Relaxed structures: R-3m GeSb2Te4(0001) on P21/c TaON(100)

5 cells of GeSb2Te4(0001) on 3 of TaON(100), with [10-10] along [011]; the film is strained by +2.1% and −2.6% in the plane and +0.5% along its normal. The learned potential PET-MAD placed the film on the substrate, for up to three pairs of terminations. DFT then relaxed up to 6 Å on each side of the interface, with the rest of the substrate held and the rest of the film rigid, and the same atoms of each slab alone.

The interface (10 Ge, 48 N, 48 O, 20 Sb, 48 Ta and 40 Te atoms), relaxed in r2SCAN+rVV10:
214
Lattice="5.0313 5.1739 0 -10.0627 5.1739 0 0 0 60.48" pbc="T T F"
O -3.683 2.797 7.161
O 1.349 2.797 7.161
O -8.894 5.383 7.161
O -3.862 5.383 7.161
O 1.169 5.383 7.161
O -3.683 7.971 7.161
Ta -4.674 3.987 8.306
Ta 0.358 3.987 8.306
Ta -7.905 6.575 8.303
Ta -2.874 6.575 8.303
Ta 2.158 6.575 8.303
Ta -4.674 9.161 8.306
N -1.252 2.757 8.896
N -6.296 5.346 8.894
N -1.265 5.346 8.894
N 3.767 5.346 8.894
N -6.283 7.931 8.896
N -1.252 7.931 8.896
N -3.812 2.645 9.649
N 1.22 2.645 9.649
N -8.768 5.233 9.648
N -3.737 5.233 9.648
N 1.295 5.233 9.648
N -3.812 7.819 9.649
Ta -0.277 1.399 10.263
Ta -7.27 3.986 10.261
Ta -2.238 3.986 10.261
Ta 2.793 3.986 10.261
Ta -5.309 6.573 10.263
Ta -0.277 6.573 10.263
O -1.636 2.288 11.389
O -5.911 4.876 11.388
O -0.88 4.875 11.388
O 4.152 4.875 11.388
O -6.667 7.462 11.389
O -1.636 7.462 11.389
O 0.857 1.373 12.042
O -3.372 3.96 12.04
O 1.659 3.96 12.04
O -4.174 6.547 12.042
O 0.858 6.547 12.042
O -3.372 9.134 12.04
Ta -2.74 2.242 13.145
Ta -4.807 4.829 13.145
Ta 0.225 4.829 13.145
Ta -7.772 7.416 13.145
Ta -2.74 7.416 13.145
Ta -4.807 10.003 13.145
N -1.29 0.995 13.877
N -6.257 3.582 13.877
N -1.226 3.582 13.877
N -6.321 6.169 13.877
N -1.29 6.169 13.877
N -6.257 8.756 13.877
N -3.805 3.473 14.436
N 1.226 3.473 14.436
N -8.773 6.06 14.436
N -3.742 6.06 14.436
N 1.29 6.06 14.436
N -3.805 8.647 14.436
Ta -0.225 2.226 15.167
Ta -7.322 4.813 15.167
Ta -2.291 4.813 15.167
Ta 2.74 4.813 15.167
Ta -5.256 7.4 15.167
Ta -0.225 7.4 15.167
O -0.864 0.496 16.291
O -1.652 3.083 16.291
O -5.895 5.67 16.291
O -0.864 5.67 16.291
O -6.683 8.257 16.291
O -1.652 8.257 16.291
O -4.168 2.208 16.909
O 0.864 2.208 16.909
O -8.411 4.795 16.909
O -3.379 4.795 16.909
O 1.652 4.795 16.909
O -4.168 7.382 16.909
Ta 0.225 0.478 18.033
Ta -2.74 3.065 18.033
Ta 2.291 3.065 18.033
Ta -4.807 5.652 18.033
Ta 0.225 5.652 18.033
Ta -2.74 8.239 18.033
N -1.29 1.818 18.764
N -6.257 4.405 18.764
N -1.226 4.405 18.764
N 3.805 4.405 18.764
N -6.321 6.992 18.764
N -1.29 6.992 18.764
N 1.29 1.709 19.324
N -3.805 4.296 19.324
N 1.226 4.296 19.324
N -3.742 6.883 19.324
N 1.29 6.883 19.324
N -3.805 9.47 19.324
Ta -5.256 3.049 20.055
Ta -0.225 3.049 20.055
Ta -7.322 5.636 20.055
Ta -2.291 5.636 20.055
Ta 2.74 5.636 20.055
Ta -5.256 8.223 20.055
O -0.853 1.316 21.167
O -6.691 3.908 21.17
O -1.665 3.906 21.165
O 3.371 3.907 21.168
O -5.889 6.496 21.17
O -0.854 6.496 21.168
O -4.155 3.018 21.813
O 0.877 3.02 21.807
O -8.423 5.605 21.81
O -3.395 5.606 21.811
O 1.643 5.608 21.813
O -4.155 8.194 21.81
Ta 0.265 1.301 22.927
Ta -2.786 3.891 22.932
Ta 2.257 3.889 22.929
Ta -4.77 6.479 22.933
Ta 0.268 6.479 22.932
Ta -2.783 9.065 22.932
N -1.294 2.644 23.535
N -1.228 5.236 23.532
N -6.262 5.235 23.552
N 3.803 5.233 23.559
N -6.311 7.827 23.556
N -1.281 7.825 23.552
N -3.746 2.545 24.31
N 1.29 2.545 24.28
N -8.838 5.132 24.292
N -3.81 5.132 24.298
N 1.233 5.132 24.298
N -3.741 7.718 24.294
Ta -2.156 1.326 24.892
Ta -5.396 3.916 24.905
Ta -0.347 3.914 24.871
Ta -7.199 6.506 24.892
Ta -2.169 6.5 24.882
Ta -5.38 9.09 24.916
O -1.028 2.412 25.993
O -6.51 5.002 26.015
O -1.452 4.988 25.998
O 3.599 5.013 26.039
O -6.108 7.583 26.028
O -1.122 7.598 26.034
Te -3.906 9.1 28.627
Te 2.033 2.926 28.688
Te -4.833 4.92 28.693
Te -2.02 1.849 28.803
Te -0.876 5.976 28.818
Sb -5.613 7.361 30.341
Sb 0.423 1.133 30.394
Sb -1.575 8.359 30.403
Sb -2.612 4.228 30.46
Sb 1.405 5.267 30.507
Te 3.787 4.475 32.438
Te -7.312 5.583 32.416
Te -3.306 6.625 32.42
Te -4.319 2.447 32.455
Te -0.264 3.423 32.475
Ge -1.963 1.692 34.12
Ge 2.062 2.727 34.12
Ge -4.982 4.796 34.12
Ge -0.957 5.831 34.12
Ge -3.975 8.936 34.12
Te 0.384 0.991 35.813
Te -2.634 4.095 35.813
Te 1.391 5.13 35.813
Te -5.653 7.199 35.813
Te -1.628 8.234 35.813
Sb -4.312 2.353 37.832
Sb -0.287 3.387 37.832
Sb 3.738 4.422 37.832
Sb -7.33 5.457 37.832
Sb -3.305 6.492 37.832
Te -1.967 1.644 39.534
Te 2.058 2.679 39.534
Te -4.986 4.748 39.534
Te -0.961 5.783 39.534
Te -3.979 8.887 39.534
Te 0.395 1.05 42.517
Te -2.624 4.154 42.517
Te 1.401 5.189 42.517
Te -5.643 7.259 42.517
Te -1.618 8.294 42.517
Sb -4.309 2.412 44.223
Sb -0.284 3.446 44.223
Sb 3.741 4.481 44.223
Sb -7.328 5.516 44.223
Sb -3.303 6.551 44.223
Te -1.959 1.705 46.241
Te 2.066 2.74 46.241
Te -4.978 4.809 46.241
Te -0.953 5.844 46.241
Te -3.971 8.949 46.241
Ge 0.385 1.002 47.939
Ge -2.634 4.107 47.939
Ge 1.391 5.141 47.939
Ge -5.653 7.211 47.939
Ge -1.627 8.246 47.939
Te -4.318 2.326 49.599
Te -0.293 3.361 49.599
Te 3.732 4.396 49.599
Te -7.337 5.431 49.599
Te -3.312 6.465 49.599
Sb -1.968 1.588 51.619
Sb 2.057 2.623 51.619
Sb -4.986 4.692 51.619
Sb -0.961 5.727 51.619
Sb -3.98 8.831 51.619
Te 0.37 0.861 53.32
Te -2.649 3.965 53.32
Te 1.376 5 53.32
Te -5.668 7.069 53.32
Te -1.643 8.104 53.32

The strained slab of R-3m GeSb2Te4(0001) alone (10 Ge, 20 Sb and 40 Te atoms), relaxed in r2SCAN+rVV10:
70
Lattice="5.0313 5.1739 0 -10.0627 5.1739 0 0 0 38.4" pbc="T T F"
Te -1.921 1.849 6.901
Te 2.104 2.884 6.901
Te -4.94 4.953 6.901
Te -0.914 5.988 6.901
Te -3.933 9.092 6.901
Sb 0.412 1.116 8.598
Sb -2.607 4.221 8.598
Sb 1.419 5.255 8.598
Sb -5.625 7.325 8.598
Sb -1.6 8.36 8.598
Te -4.288 2.449 10.611
Te -0.263 3.483 10.611
Te 3.763 4.518 10.611
Te -7.307 5.553 10.611
Te -3.282 6.588 10.611
Ge -1.953 1.699 12.293
Ge 2.072 2.733 12.293
Ge -4.971 4.803 12.293
Ge -0.946 5.838 12.293
Ge -3.965 8.942 12.293
Te 0.395 0.997 13.986
Te -2.624 4.101 13.986
Te 1.401 5.136 13.986
Te -5.643 7.206 13.986
Te -1.618 8.24 13.986
Sb -4.301 2.359 16.005
Sb -0.276 3.394 16.005
Sb 3.749 4.428 16.005
Sb -7.32 5.463 16.005
Sb -3.295 6.498 16.005
Te -1.957 1.65 17.707
Te 2.068 2.685 17.707
Te -4.975 4.754 17.707
Te -0.95 5.789 17.707
Te -3.969 8.893 17.707
Te 0.405 1.056 20.69
Te -2.614 4.161 20.69
Te 1.411 5.196 20.69
Te -5.633 7.265 20.69
Te -1.607 8.3 20.69
Sb -4.299 2.418 22.396
Sb -0.274 3.453 22.396
Sb 3.752 4.487 22.396
Sb -7.317 5.522 22.396
Sb -3.292 6.557 22.396
Te -1.949 1.711 24.414
Te 2.076 2.746 24.414
Te -4.967 4.816 24.414
Te -0.942 5.851 24.414
Te -3.961 8.955 24.414
Ge 0.395 1.009 26.112
Ge -2.624 4.113 26.112
Ge 1.401 5.148 26.112
Ge -5.642 7.217 26.112
Ge -1.617 8.252 26.112
Te -4.308 2.333 27.772
Te -0.283 3.368 27.772
Te 3.742 4.402 27.772
Te -7.327 5.437 27.772
Te -3.302 6.472 27.772
Sb -1.957 1.594 29.792
Sb 2.068 2.629 29.792
Sb -4.976 4.698 29.792
Sb -0.951 5.733 29.792
Sb -3.97 8.838 29.792
Te 0.38 0.867 31.493
Te -2.639 3.971 31.493
Te 1.386 5.006 31.493
Te -5.658 7.076 31.493
Te -1.633 8.111 31.493
